Relaxed structures from a DFT study of the etch step *GaCl2 + *N + HF(g) + HF(g) → *GaCl2-F + *N-H + HF(g) (HF splitting its H-F bond over GaCl2 and N, with a second HF as the proton's relay) on GaN(0001), with three Cl for every four top Ga atoms

They can include metastable forms and reference structures, such as a clean host or a free molecule. Learned potentials proposed many of the starting structures, and made any amorphous part.

A slab (Cl9F2Ga48H11N48), relaxed in r2SCAN+rVV10 with the first 57 atoms held:
118
Lattice="11.0056 0 0 -5.5028 9.5311 0 0 0 27.5" pbc="T T F"
H 1.829 0.009 6
H -0.906 1.589 6
H 1.829 3.167 6
H 7.332 3.187 6
H 4.597 4.766 6
H 7.332 6.345 6
H 1.829 6.364 6
H -0.906 7.943 6
H 1.829 9.522 6
N 7.339 0.003 7.02
N 4.586 1.589 6.954
N 10.085 1.589 7.02
N 1.836 3.18 7.02
N 7.339 3.174 7.02
N -0.917 4.766 6.954
N 4.582 4.766 7.02
N -3.667 6.357 7.02
N 1.836 6.351 7.02
N -0.921 7.943 7.02
N 4.586 7.943 6.954
N -3.667 9.528 7.02
Ga 3.708 0.068 7.603
Ga 0.917 1.589 7.639
Ga 6.341 1.589 7.603
Ga 3.708 3.109 7.603
Ga -1.795 3.245 7.603
Ga 0.838 4.766 7.603
Ga 6.42 4.766 7.639
Ga -1.795 6.286 7.603
Ga 3.708 6.422 7.603
Ga 0.917 7.943 7.639
Ga 6.341 7.943 7.603
Ga 3.708 9.463 7.603
N 3.668 0 9.56
N 9.171 0 9.56
N 0.917 1.589 9.56
N 6.42 1.589 9.56
N -1.834 3.177 9.56
N 3.668 3.177 9.56
N 0.917 4.766 9.56
N 6.42 4.766 9.56
N -1.834 6.354 9.56
N 3.668 6.354 9.56
N -4.586 7.943 9.56
N 0.917 7.943 9.56
Ga 1.834 0 10.198
Ga 7.337 0 10.198
Ga -0.917 1.589 10.198
Ga 4.586 1.589 10.198
Ga 1.834 3.177 10.198
Ga 7.337 3.177 10.198
Ga -0.917 4.766 10.198
Ga 4.586 4.766 10.198
Ga -3.669 6.354 10.198
Ga 1.834 6.354 10.198
Ga -0.917 7.943 10.198
Ga 4.586 7.943 10.198
N 1.834 0 12.13
N 4.588 1.59 12.134
N 10.088 1.578 12.137
N 1.828 3.182 12.133
N -0.924 4.759 12.146
N 4.594 4.767 12.141
N 1.846 6.361 12.143
N 7.324 6.364 12.147
N -0.897 7.921 12.122
N 7.328 0.012 12.154
N 7.329 3.177 12.152
N 4.587 7.945 12.157
Ga -1.819 9.51 12.729
Ga 0.915 1.586 12.768
Ga 6.406 1.596 12.822
Ga 3.669 3.179 12.764
Ga 9.166 3.157 12.783
Ga 0.918 4.779 12.763
Ga 6.423 4.771 12.812
Ga -1.847 6.358 12.778
Ga 3.682 6.352 12.81
Ga 0.927 7.946 12.804
Ga -4.587 7.958 12.82
Ga 3.661 9.528 12.815
N -1.792 9.474 14.632
N 0.924 1.593 14.704
N 9.168 3.149 14.733
N 3.648 3.176 14.702
N 0.914 4.781 14.722
N -1.847 6.347 14.716
N 0.939 7.942 14.742
N 9.153 0.006 14.753
N 6.363 1.614 14.806
N 6.427 4.779 14.753
N 3.689 6.341 14.76
N -4.567 7.999 14.788
Ga -0.932 4.763 15.237
Ga 1.912 0.051 15.335
Ga 4.493 1.559 15.345
Ga 1.825 3.174 15.287
Ga 7.326 0.01 15.447
Ga 10.1 1.564 15.416
Ga 7.329 3.191 15.404
Ga 4.597 4.748 15.415
Ga -3.672 6.378 15.437
Ga 1.855 6.372 15.374
Ga -0.899 7.917 15.39
Ga 4.585 7.959 15.451
Cl 2.995 1.105 17.175
F 1.583 3.529 17.162
F -1.022 4.663 17.159
H 1.658 4.553 17.435
Cl -0.509 1.545 17.53
H -1.904 4.135 17.45
Cl 4.567 4.202 17.508
Cl -0.961 7.861 17.522
Cl 7.161 0.149 17.575
Cl 7.694 3.276 17.606
Cl 1.748 6.167 17.595
Cl 7.275 6.434 17.57
Cl 4.478 7.874 17.577

A slab (Cl9F2Ga48H11N48), relaxed in r2SCAN+rVV10 with the first 57 atoms held:
118
Lattice="11.0056 0 0 -5.5028 9.5311 0 0 0 27.5" pbc="T T F"
H 1.829 0.009 6
H -0.906 1.589 6
H 1.829 3.167 6
H 7.332 3.187 6
H 4.597 4.766 6
H 7.332 6.345 6
H 1.829 6.364 6
H -0.906 7.943 6
H 1.829 9.522 6
N 7.339 0.003 7.02
N 4.586 1.589 6.954
N 10.085 1.589 7.02
N 1.836 3.18 7.02
N 7.339 3.174 7.02
N -0.917 4.766 6.954
N 4.582 4.766 7.02
N -3.667 6.357 7.02
N 1.836 6.351 7.02
N -0.921 7.943 7.02
N 4.586 7.943 6.954
N -3.667 9.528 7.02
Ga 3.708 0.068 7.603
Ga 0.917 1.589 7.639
Ga 6.341 1.589 7.603
Ga 3.708 3.109 7.603
Ga -1.795 3.245 7.603
Ga 0.838 4.766 7.603
Ga 6.42 4.766 7.639
Ga -1.795 6.286 7.603
Ga 3.708 6.422 7.603
Ga 0.917 7.943 7.639
Ga 6.341 7.943 7.603
Ga 3.708 9.463 7.603
N 3.668 0 9.56
N 9.171 0 9.56
N 0.917 1.589 9.56
N 6.42 1.589 9.56
N -1.834 3.177 9.56
N 3.668 3.177 9.56
N 0.917 4.766 9.56
N 6.42 4.766 9.56
N -1.834 6.354 9.56
N 3.668 6.354 9.56
N -4.586 7.943 9.56
N 0.917 7.943 9.56
Ga 1.834 0 10.198
Ga 7.337 0 10.198
Ga -0.917 1.589 10.198
Ga 4.586 1.589 10.198
Ga 1.834 3.177 10.198
Ga 7.337 3.177 10.198
Ga -0.917 4.766 10.198
Ga 4.586 4.766 10.198
Ga -3.669 6.354 10.198
Ga 1.834 6.354 10.198
Ga -0.917 7.943 10.198
Ga 4.586 7.943 10.198
N 1.836 0.001 12.133
N 4.587 1.589 12.134
N 10.089 1.58 12.137
N 1.827 3.181 12.136
N 7.331 3.176 12.147
N -0.924 4.76 12.144
N 4.592 4.765 12.14
N 1.848 6.36 12.143
N 7.322 6.363 12.145
N -0.898 7.92 12.125
N 7.33 0.011 12.153
N 4.587 7.948 12.157
Ga -1.819 9.512 12.728
Ga 9.164 0.002 12.818
Ga 0.913 1.585 12.774
Ga 6.408 1.598 12.821
Ga 3.669 3.178 12.766
Ga 9.165 3.159 12.786
Ga 0.917 4.779 12.764
Ga 6.422 4.766 12.811
Ga -1.851 6.353 12.772
Ga 3.686 6.353 12.809
Ga 0.931 7.946 12.797
Ga -4.588 7.958 12.818
N -1.791 9.471 14.642
N 0.926 1.591 14.714
N 3.648 3.171 14.706
N 9.169 3.154 14.73
N 0.91 4.784 14.723
N 6.421 4.775 14.742
N -1.854 6.344 14.717
N 0.938 7.937 14.743
N 9.15 0.016 14.759
N 6.365 1.612 14.788
N 3.695 6.347 14.758
N -4.569 7.999 14.784
Ga -0.944 4.749 15.246
Ga 1.905 0.049 15.341
Ga 4.508 1.563 15.347
Ga 1.823 3.179 15.278
Ga -0.899 7.911 15.333
Ga 7.322 0.023 15.443
Ga 10.091 1.579 15.434
Ga 4.601 4.747 15.418
Ga 1.864 6.367 15.367
Ga 7.315 6.365 15.427
Ga 4.585 7.968 15.45
Ga 7.327 3.193 15.453
Cl 3.037 1.039 17.201
F 1.626 3.527 17.164
F -0.901 4.994 17.168
H 1.734 4.538 17.437
H -0.977 6.011 17.427
Cl -0.511 1.639 17.538
Cl 4.537 4.246 17.514
Cl -0.955 7.704 17.55
Cl 7.055 0.086 17.565
Cl 7.621 3.24 17.562
Cl 1.841 6.176 17.596
Cl 7.236 6.452 17.561
Cl 4.489 7.97 17.578

A slab (Cl9F2Ga48H11N48), relaxed in r2SCAN+rVV10 with the first 57 atoms held:
118
Lattice="11.0056 0 0 -5.5028 9.5311 0 0 0 27.5" pbc="T T F"
H 1.829 0.009 6
H -0.906 1.589 6
H 1.829 3.167 6
H 7.332 3.187 6
H 4.597 4.766 6
H 7.332 6.345 6
H 1.829 6.364 6
H -0.906 7.943 6
H 1.829 9.522 6
N 7.339 0.003 7.02
N 4.586 1.589 6.954
N 10.085 1.589 7.02
N 1.836 3.18 7.02
N 7.339 3.174 7.02
N -0.917 4.766 6.954
N 4.582 4.766 7.02
N -3.667 6.357 7.02
N 1.836 6.351 7.02
N -0.921 7.943 7.02
N 4.586 7.943 6.954
N -3.667 9.528 7.02
Ga 3.708 0.068 7.603
Ga 0.917 1.589 7.639
Ga 6.341 1.589 7.603
Ga 3.708 3.109 7.603
Ga -1.795 3.245 7.603
Ga 0.838 4.766 7.603
Ga 6.42 4.766 7.639
Ga -1.795 6.286 7.603
Ga 3.708 6.422 7.603
Ga 0.917 7.943 7.639
Ga 6.341 7.943 7.603
Ga 3.708 9.463 7.603
N 3.668 0 9.56
N 9.171 0 9.56
N 0.917 1.589 9.56
N 6.42 1.589 9.56
N -1.834 3.177 9.56
N 3.668 3.177 9.56
N 0.917 4.766 9.56
N 6.42 4.766 9.56
N -1.834 6.354 9.56
N 3.668 6.354 9.56
N -4.586 7.943 9.56
N 0.917 7.943 9.56
Ga 1.834 0 10.198
Ga 7.337 0 10.198
Ga -0.917 1.589 10.198
Ga 4.586 1.589 10.198
Ga 1.834 3.177 10.198
Ga 7.337 3.177 10.198
Ga -0.917 4.766 10.198
Ga 4.586 4.766 10.198
Ga -3.669 6.354 10.198
Ga 1.834 6.354 10.198
Ga -0.917 7.943 10.198
Ga 4.586 7.943 10.198
N 1.832 0.004 12.134
N 7.331 0.009 12.15
N 4.587 1.591 12.132
N 10.088 1.582 12.141
N 1.828 3.178 12.141
N 7.326 3.175 12.147
N -0.922 4.759 12.145
N 4.59 4.77 12.141
N 1.848 6.36 12.143
N 7.327 6.36 12.144
N -0.9 7.92 12.121
N 4.59 7.948 12.157
Ga -1.819 9.51 12.726
Ga 9.164 -0.001 12.81
Ga 0.913 1.586 12.78
Ga 6.406 1.592 12.819
Ga 3.672 3.181 12.767
Ga 9.159 3.163 12.782
Ga 0.919 4.779 12.766
Ga 6.42 4.769 12.812
Ga -1.846 6.354 12.78
Ga 3.684 6.357 12.812
Ga 0.926 7.946 12.798
Ga -4.581 7.953 12.816
N -1.795 9.472 14.631
N 0.915 1.592 14.737
N 3.655 3.177 14.709
N 9.156 3.159 14.73
N 0.917 4.782 14.725
N 6.418 4.777 14.741
N -1.845 6.341 14.722
N 0.935 7.942 14.731
N 9.156 0.014 14.755
N 6.361 1.599 14.787
N 3.693 6.359 14.766
N -4.555 7.988 14.777
Ga -0.938 4.761 15.244
Ga 1.916 0.036 15.335
Ga 4.5 1.555 15.329
Ga 1.837 3.182 15.296
Ga 7.318 0.01 15.443
Ga 10.077 1.58 15.383
Ga 7.308 3.189 15.441
Ga 4.601 4.758 15.423
Ga 1.853 6.38 15.366
Ga 7.333 6.359 15.444
Ga -0.898 7.914 15.386
Ga 4.601 7.967 15.44
Cl 2.974 1.098 17.18
F 1.634 3.578 17.171
F -0.865 4.549 17.181
H -0.838 3.543 17.447
H 1.742 4.62 17.435
Cl 4.483 4.358 17.532
Cl -0.964 7.84 17.517
Cl 7.22 0.03 17.573
Cl -0.632 1.825 17.58
Cl 7.447 3.178 17.571
Cl 1.806 6.223 17.594
Cl 7.304 6.374 17.57
Cl 4.664 8.115 17.571

A slab (Cl9F2Ga48H11N48), relaxed in r2SCAN+rVV10 with the first 57 atoms held:
118
Lattice="11.0056 0 0 -5.5028 9.5311 0 0 0 27.5" pbc="T T F"
H 1.829 0.009 6
H -0.906 1.589 6
H 1.829 3.167 6
H 7.332 3.187 6
H 4.597 4.766 6
H 7.332 6.345 6
H 1.829 6.364 6
H -0.906 7.943 6
H 1.829 9.522 6
N 7.339 0.003 7.02
N 4.586 1.589 6.954
N 10.085 1.589 7.02
N 1.836 3.18 7.02
N 7.339 3.174 7.02
N -0.917 4.766 6.954
N 4.582 4.766 7.02
N -3.667 6.357 7.02
N 1.836 6.351 7.02
N -0.921 7.943 7.02
N 4.586 7.943 6.954
N -3.667 9.528 7.02
Ga 3.708 0.068 7.603
Ga 0.917 1.589 7.639
Ga 6.341 1.589 7.603
Ga 3.708 3.109 7.603
Ga -1.795 3.245 7.603
Ga 0.838 4.766 7.603
Ga 6.42 4.766 7.639
Ga -1.795 6.286 7.603
Ga 3.708 6.422 7.603
Ga 0.917 7.943 7.639
Ga 6.341 7.943 7.603
Ga 3.708 9.463 7.603
N 3.668 0 9.56
N 9.171 0 9.56
N 0.917 1.589 9.56
N 6.42 1.589 9.56
N -1.834 3.177 9.56
N 3.668 3.177 9.56
N 0.917 4.766 9.56
N 6.42 4.766 9.56
N -1.834 6.354 9.56
N 3.668 6.354 9.56
N -4.586 7.943 9.56
N 0.917 7.943 9.56
Ga 1.834 0 10.198
Ga 7.337 0 10.198
Ga -0.917 1.589 10.198
Ga 4.586 1.589 10.198
Ga 1.834 3.177 10.198
Ga 7.337 3.177 10.198
Ga -0.917 4.766 10.198
Ga 4.586 4.766 10.198
Ga -3.669 6.354 10.198
Ga 1.834 6.354 10.198
Ga -0.917 7.943 10.198
Ga 4.586 7.943 10.198
N 1.867 0.003 12.144
N 4.586 1.6 12.143
N 10.092 1.576 12.14
N 1.798 3.176 12.135
N 7.37 3.178 12.142
N -0.917 4.777 12.143
N 4.587 4.757 12.142
N 1.866 6.356 12.148
N 7.303 6.352 12.133
N -0.915 7.931 12.143
N 4.586 7.952 12.144
N 1.798 9.529 12.134
Ga 3.707 0.001 12.81
Ga 9.134 -0.001 12.761
Ga 0.919 1.566 12.796
Ga 6.421 1.611 12.788
Ga -1.796 3.176 12.807
Ga 3.631 3.178 12.761
Ga 6.422 4.743 12.79
Ga 0.916 4.787 12.791
Ga -1.872 6.353 12.765
Ga 3.706 6.355 12.814
Ga 0.917 7.922 12.795
Ga -4.583 7.966 12.786
N 0.925 1.533 14.738
N 6.428 1.645 14.73
N 3.571 3.181 14.684
N 6.427 4.708 14.728
N 0.919 4.822 14.739
N -1.936 6.352 14.693
N 0.922 7.888 14.74
N -4.575 8.002 14.727
N 3.571 9.53 14.684
N 3.775 0.001 14.778
N -1.728 3.173 14.77
N 3.768 6.356 14.793
Ga 1.914 0 15.425
Ga 7.252 0.005 15.367
Ga 10.106 1.51 15.398
Ga 4.606 1.67 15.394
Ga 1.749 3.176 15.37
Ga 7.415 3.177 15.424
Ga 4.613 4.684 15.401
Ga -0.907 4.838 15.407
Ga 1.904 6.353 15.409
Ga 7.243 6.354 15.363
Ga -0.902 7.863 15.405
Ga 4.615 8.028 15.4
Cl 10.236 0.02 17.27
Cl 4.733 3.165 17.269
Cl -0.774 6.371 17.275
Cl 6.434 0.005 17.41
Cl 0.929 3.19 17.407
Cl 6.327 6.363 17.375
Cl 8.071 3.239 17.495
Cl 2.58 6.365 17.526
Cl -2.945 9.501 17.513
H 1.411 5.84 19.23
F -1.049 4.111 19.71
H -0.309 4.642 19.926
F 1.025 5.647 20.063

A slab (Cl9FGa48H10N48), relaxed in r2SCAN+rVV10 with the first 57 atoms held:
116
Lattice="11.0056 0 0 -5.5028 9.5311 0 0 0 27.5" pbc="T T F"
H 1.829 0.009 6
H -0.906 1.589 6
H 1.829 3.167 6
H 7.332 3.187 6
H 4.597 4.766 6
H 7.332 6.345 6
H 1.829 6.364 6
H -0.906 7.943 6
H 1.829 9.522 6
N 7.339 0.003 7.02
N 4.586 1.589 6.954
N 10.085 1.589 7.02
N 1.836 3.18 7.02
N 7.339 3.174 7.02
N -0.917 4.766 6.954
N 4.582 4.766 7.02
N -3.667 6.357 7.02
N 1.836 6.351 7.02
N -0.921 7.943 7.02
N 4.586 7.943 6.954
N -3.667 9.528 7.02
Ga 3.708 0.068 7.603
Ga 0.917 1.589 7.639
Ga 6.341 1.589 7.603
Ga 3.708 3.109 7.603
Ga -1.795 3.245 7.603
Ga 0.838 4.766 7.603
Ga 6.42 4.766 7.639
Ga -1.795 6.286 7.603
Ga 3.708 6.422 7.603
Ga 0.917 7.943 7.639
Ga 6.341 7.943 7.603
Ga 3.708 9.463 7.603
N 3.668 0 9.56
N 9.171 0 9.56
N 0.917 1.589 9.56
N 6.42 1.589 9.56
N -1.834 3.177 9.56
N 3.668 3.177 9.56
N 0.917 4.766 9.56
N 6.42 4.766 9.56
N -1.834 6.354 9.56
N 3.668 6.354 9.56
N -4.586 7.943 9.56
N 0.917 7.943 9.56
Ga 1.834 0 10.198
Ga 7.337 0 10.198
Ga -0.917 1.589 10.198
Ga 4.586 1.589 10.198
Ga 1.834 3.177 10.198
Ga 7.337 3.177 10.198
Ga -0.917 4.766 10.198
Ga 4.586 4.766 10.198
Ga -3.669 6.354 10.198
Ga 1.834 6.354 10.198
Ga -0.917 7.943 10.198
Ga 4.586 7.943 10.198
N 1.815 0 12.125
N 7.321 0.011 12.149
N 4.57 1.56 12.14
N 10.074 1.604 12.136
N 1.847 3.169 12.13
N 7.337 3.176 12.149
N 4.594 4.765 12.128
N -3.646 6.346 12.139
N 1.845 6.378 12.144
N 4.571 7.958 12.125
N -0.877 4.767 12.17
N -0.922 7.925 12.164
Ga 6.405 7.93 12.741
Ga 9.158 0.018 12.789
Ga 0.899 1.591 12.76
Ga 6.391 1.596 12.799
Ga -1.826 3.2 12.822
Ga 3.687 3.165 12.766
Ga 0.976 4.771 12.757
Ga 6.427 4.771 12.784
Ga 3.689 6.362 12.775
Ga 0.912 7.96 12.816
Ga -1.867 9.504 12.795
Ga -1.817 6.326 12.857
N 9.134 0.044 14.726
N 0.875 1.599 14.683
N 3.708 3.154 14.689
N 1.223 4.78 14.746
N 6.422 4.782 14.719
N 3.728 6.368 14.707
N 6.349 7.932 14.658
N -1.95 9.464 14.746
N 6.311 1.603 14.766
N 9.133 3.197 14.751
N -1.854 6.316 14.818
N 0.913 7.983 14.769
H 0.243 4.823 14.99
Ga 4.597 4.752 15.344
Ga -3.8 9.511 15.335
Ga 7.315 0.071 15.449
Ga 4.474 1.5 15.418
Ga -0.939 1.63 15.438
Ga 1.906 3.061 15.376
Ga 7.288 3.161 15.358
Ga 7.272 6.407 15.368
Ga 1.933 6.482 15.429
Ga 4.544 8.007 15.382
Ga -0.922 7.918 15.478
Ga -1.481 4.723 15.995
F 7.958 4.203 16.902
Cl 2.784 1.984 17.234
Cl 5.596 9.357 17.159
Cl 7.932 1.289 17.289
Cl -0.256 3.022 17.259
Cl -0.163 6.093 17.3
Cl 2.828 7.437 17.305
Cl -0.423 9.318 17.282
Cl 4.802 4.612 17.501
Cl -3.391 7.005 17.462

A slab (Cl9FGa48H10N48), relaxed in r2SCAN+rVV10 with the first 57 atoms held:
116
Lattice="11.0056 0 0 -5.5028 9.5311 0 0 0 27.5" pbc="T T F"
H 1.829 0.009 6
H -0.906 1.589 6
H 1.829 3.167 6
H 7.332 3.187 6
H 4.597 4.766 6
H 7.332 6.345 6
H 1.829 6.364 6
H -0.906 7.943 6
H 1.829 9.522 6
N 7.339 0.003 7.02
N 4.586 1.589 6.954
N 10.085 1.589 7.02
N 1.836 3.18 7.02
N 7.339 3.174 7.02
N -0.917 4.766 6.954
N 4.582 4.766 7.02
N -3.667 6.357 7.02
N 1.836 6.351 7.02
N -0.921 7.943 7.02
N 4.586 7.943 6.954
N -3.667 9.528 7.02
Ga 3.708 0.068 7.603
Ga 0.917 1.589 7.639
Ga 6.341 1.589 7.603
Ga 3.708 3.109 7.603
Ga -1.795 3.245 7.603
Ga 0.838 4.766 7.603
Ga 6.42 4.766 7.639
Ga -1.795 6.286 7.603
Ga 3.708 6.422 7.603
Ga 0.917 7.943 7.639
Ga 6.341 7.943 7.603
Ga 3.708 9.463 7.603
N 3.668 0 9.56
N 9.171 0 9.56
N 0.917 1.589 9.56
N 6.42 1.589 9.56
N -1.834 3.177 9.56
N 3.668 3.177 9.56
N 0.917 4.766 9.56
N 6.42 4.766 9.56
N -1.834 6.354 9.56
N 3.668 6.354 9.56
N -4.586 7.943 9.56
N 0.917 7.943 9.56
Ga 1.834 0 10.198
Ga 7.337 0 10.198
Ga -0.917 1.589 10.198
Ga 4.586 1.589 10.198
Ga 1.834 3.177 10.198
Ga 7.337 3.177 10.198
Ga -0.917 4.766 10.198
Ga 4.586 4.766 10.198
Ga -3.669 6.354 10.198
Ga 1.834 6.354 10.198
Ga -0.917 7.943 10.198
Ga 4.586 7.943 10.198
N 1.847 0.021 12.144
N 7.313 0.016 12.135
N 10.1 1.535 12.102
N 4.569 1.607 12.143
N 7.328 3.189 12.106
N -0.923 4.762 12.142
N -3.663 6.358 12.144
N -0.904 7.934 12.145
N 4.599 7.936 12.145
N 1.796 3.195 12.174
N 4.594 4.74 12.16
N 1.859 6.359 12.162
Ga 9.17 3.128 12.643
Ga 3.686 0.004 12.784
Ga 0.896 1.585 12.813
Ga 6.403 1.626 12.778
Ga 3.629 3.169 12.824
Ga 0.888 4.805 12.835
Ga 6.439 4.768 12.804
Ga -1.832 6.346 12.822
Ga 3.713 6.343 12.801
Ga 0.93 7.947 12.796
Ga -4.562 7.96 12.794
Ga 3.643 9.509 12.772
N 9.192 2.951 14.53
N 3.717 0.043 14.726
N 6.419 1.712 14.703
H -1.148 3.692 14.711
N 6.488 4.763 14.745
N -4.528 7.996 14.732
N 3.583 9.457 14.703
N 0.851 1.582 14.775
N 3.569 3.167 14.802
N 0.89 4.885 14.81
N 3.804 6.331 14.769
N -1.814 6.424 14.75
N 0.964 7.962 14.752
Ga -0.875 8.013 15.35
Ga 1.879 0.05 15.408
Ga 7.26 0.098 15.355
Ga 10.029 1.43 15.449
Ga 1.707 3.205 15.417
Ga 7.483 3.232 15.412
Ga 4.658 4.694 15.402
Ga -3.642 6.375 15.424
Ga 1.972 6.422 15.403
Ga 4.653 7.971 15.386
Ga 4.613 1.624 15.47
Ga -0.722 5.252 15.929
F -2.29 4.494 16.589
Cl 5.745 0.291 17.211
Cl 8.41 1.874 17.182
Cl 4.967 9.09 17.311
Cl 2.534 0.774 17.409
Cl 0.538 3.49 17.371
Cl 5.059 3.645 17.353
Cl 2.524 6.477 17.519
Cl 6.883 6.544 17.537
Cl -0.695 6.894 17.466

A slab (Cl9FGa48H10N48), relaxed in r2SCAN+rVV10 with the first 57 atoms held:
116
Lattice="11.0056 0 0 -5.5028 9.5311 0 0 0 27.5" pbc="T T F"
H 1.829 0.009 6
H -0.906 1.589 6
H 1.829 3.167 6
H 7.332 3.187 6
H 4.597 4.766 6
H 7.332 6.345 6
H 1.829 6.364 6
H -0.906 7.943 6
H 1.829 9.522 6
N 7.339 0.003 7.02
N 4.586 1.589 6.954
N 10.085 1.589 7.02
N 1.836 3.18 7.02
N 7.339 3.174 7.02
N -0.917 4.766 6.954
N 4.582 4.766 7.02
N -3.667 6.357 7.02
N 1.836 6.351 7.02
N -0.921 7.943 7.02
N 4.586 7.943 6.954
N -3.667 9.528 7.02
Ga 3.708 0.068 7.603
Ga 0.917 1.589 7.639
Ga 6.341 1.589 7.603
Ga 3.708 3.109 7.603
Ga -1.795 3.245 7.603
Ga 0.838 4.766 7.603
Ga 6.42 4.766 7.639
Ga -1.795 6.286 7.603
Ga 3.708 6.422 7.603
Ga 0.917 7.943 7.639
Ga 6.341 7.943 7.603
Ga 3.708 9.463 7.603
N 3.668 0 9.56
N 9.171 0 9.56
N 0.917 1.589 9.56
N 6.42 1.589 9.56
N -1.834 3.177 9.56
N 3.668 3.177 9.56
N 0.917 4.766 9.56
N 6.42 4.766 9.56
N -1.834 6.354 9.56
N 3.668 6.354 9.56
N -4.586 7.943 9.56
N 0.917 7.943 9.56
Ga 1.834 0 10.198
Ga 7.337 0 10.198
Ga -0.917 1.589 10.198
Ga 4.586 1.589 10.198
Ga 1.834 3.177 10.198
Ga 7.337 3.177 10.198
Ga -0.917 4.766 10.198
Ga 4.586 4.766 10.198
Ga -3.669 6.354 10.198
Ga 1.834 6.354 10.198
Ga -0.917 7.943 10.198
Ga 4.586 7.943 10.198
N 7.315 0.017 12.126
N 4.58 1.584 12.142
N 10.092 1.575 12.143
N 1.849 6.338 12.144
N 7.284 6.363 12.125
N 4.571 7.942 12.141
N -0.897 7.952 12.103
N -3.662 9.52 12.142
N 1.82 3.19 12.16
N 7.38 3.193 12.158
N 4.612 4.731 12.151
N -0.92 4.787 12.163
Ga -1.878 6.401 12.667
Ga 0.934 7.937 12.748
Ga 0.922 1.577 12.777
Ga 6.418 1.625 12.789
Ga -1.784 3.177 12.842
Ga 3.663 3.158 12.801
Ga 0.901 4.784 12.846
Ga 6.445 4.755 12.841
Ga 3.698 6.326 12.778
Ga 6.391 7.956 12.821
Ga -1.822 9.514 12.781
Ga 3.635 9.522 12.773
N -2.001 6.543 14.576
N 0.933 1.554 14.709
N 6.408 1.669 14.716
H -1.667 5.605 14.745
N 3.744 6.283 14.708
N 0.954 7.922 14.665
N -1.804 9.437 14.718
N 3.558 9.486 14.719
N -1.681 3.108 14.792
N 3.67 3.102 14.771
N 6.478 4.742 14.809
N 0.954 4.784 14.833
N 6.349 7.986 14.775
Ga 7.234 0.041 15.343
Ga 10.106 1.436 15.37
Ga 4.583 1.49 15.421
Ga 1.848 3.114 15.357
Ga 4.626 4.689 15.396
Ga 1.912 6.4 15.372
Ga -0.835 7.88 15.36
Ga 4.51 7.951 15.439
Ga -3.642 9.529 15.412
Ga 7.478 3.187 15.489
Ga 7.273 6.385 15.486
Ga -0.662 4.399 15.947
F -2.359 4.825 16.598
Cl 5.777 0.112 17.178
Cl 10.631 0.219 17.247
Cl -0.324 6.564 17.207
Cl 2.802 1.087 17.256
Cl 2.907 7.353 17.262
Cl 7.955 2.271 17.459
Cl 0.651 3.388 17.472
Cl 4.62 4.289 17.536
Cl -3.874 7.058 17.56

A slab (Cl9FGa48H10N48), relaxed in r2SCAN+rVV10 with the first 57 atoms held:
116
Lattice="11.0056 0 0 -5.5028 9.5311 0 0 0 27.5" pbc="T T F"
H 1.829 0.01 6
H -0.906 1.588 6
H 1.829 3.168 6
H 7.332 3.186 6
H 4.597 4.766 6
H 7.332 6.345 6
H 1.829 6.364 6
H -0.906 7.943 6
H 1.829 9.522 6
N 7.339 0.003 7.02
N 4.586 1.588 6.954
N 10.085 1.588 7.02
N 1.836 3.18 7.02
N 7.339 3.174 7.02
N -0.917 4.766 6.954
N 4.582 4.766 7.02
N -3.667 6.357 7.02
N 1.836 6.351 7.02
N -0.921 7.943 7.02
N 4.586 7.943 6.954
N -3.667 9.528 7.02
Ga 3.708 0.068 7.603
Ga 0.917 1.588 7.639
Ga 6.341 1.588 7.603
Ga 3.708 3.109 7.603
Ga -1.795 3.245 7.603
Ga 0.838 4.766 7.603
Ga 6.42 4.766 7.639
Ga -1.795 6.286 7.603
Ga 3.708 6.422 7.603
Ga 0.917 7.943 7.639
Ga 6.341 7.943 7.603
Ga 3.708 9.463 7.603
N 3.668 0 9.56
N 9.171 0 9.56
N 0.917 1.588 9.56
N 6.42 1.588 9.56
N -1.834 3.177 9.56
N 3.668 3.177 9.56
N 0.917 4.766 9.56
N 6.42 4.766 9.56
N -1.834 6.354 9.56
N 3.668 6.354 9.56
N -4.586 7.943 9.56
N 0.917 7.943 9.56
Ga 1.834 0 10.198
Ga 7.337 0 10.198
Ga -0.917 1.588 10.198
Ga 4.586 1.588 10.198
Ga 1.834 3.177 10.198
Ga 7.337 3.177 10.198
Ga -0.917 4.766 10.198
Ga 4.586 4.766 10.198
Ga -3.668 6.354 10.198
Ga 1.834 6.354 10.198
Ga -0.917 7.943 10.198
Ga 4.586 7.943 10.198
N 1.838 0.009 12.134
N 7.332 0.008 12.148
N 10.103 1.558 12.097
N 7.299 3.193 12.103
N -0.941 4.762 12.147
N 4.6 7.926 12.128
N 4.571 1.595 12.151
N 1.817 3.201 12.166
N 4.59 4.739 12.15
N -3.645 6.369 12.152
N 1.836 6.359 12.165
N -0.886 7.932 12.167
Ga 9.136 3.131 12.633
Ga 3.679 9.511 12.75
Ga 0.913 1.592 12.778
Ga 6.411 1.614 12.783
Ga 3.648 3.169 12.834
Ga 0.873 4.789 12.825
Ga 6.429 4.791 12.806
Ga 3.695 6.336 12.778
Ga -4.575 7.952 12.801
Ga 0.947 7.952 12.842
Ga -1.83 9.521 12.78
Ga -1.819 6.355 12.864
N 9.08 2.998 14.533
N 3.675 0.013 14.712
N 0.884 1.604 14.713
N 6.433 1.667 14.712
H -1.333 3.811 14.651
N 6.447 4.829 14.728
N 3.758 6.325 14.708
N -4.568 7.989 14.743
N 3.699 9.505 14.668
N 3.605 3.146 14.841
N 0.842 4.844 14.783
N -1.784 6.439 14.825
N 1.028 7.979 14.859
Ga 10.061 1.561 15.341
Ga 1.845 0.038 15.38
Ga 7.402 0.124 15.369
Ga 4.625 1.57 15.393
Ga 1.721 3.22 15.41
Ga 1.961 6.327 15.391
Ga -3.645 6.405 15.447
Ga 4.612 7.942 15.368
Ga -0.836 8.048 15.445
Ga 7.351 3.271 15.474
Ga 4.615 4.717 15.456
Ga -0.769 5.172 15.959
F -2.379 4.383 16.629
Cl 8.363 1.449 17.145
Cl 5.234 0.286 17.243
Cl 0.161 3.2 17.212
Cl 5.628 3.582 17.274
Cl 2.728 5.189 17.266
Cl 1.953 0.529 17.496
Cl -0.291 6.672 17.523
Cl 4.167 8.09 17.488
Cl -3.808 6.691 17.583
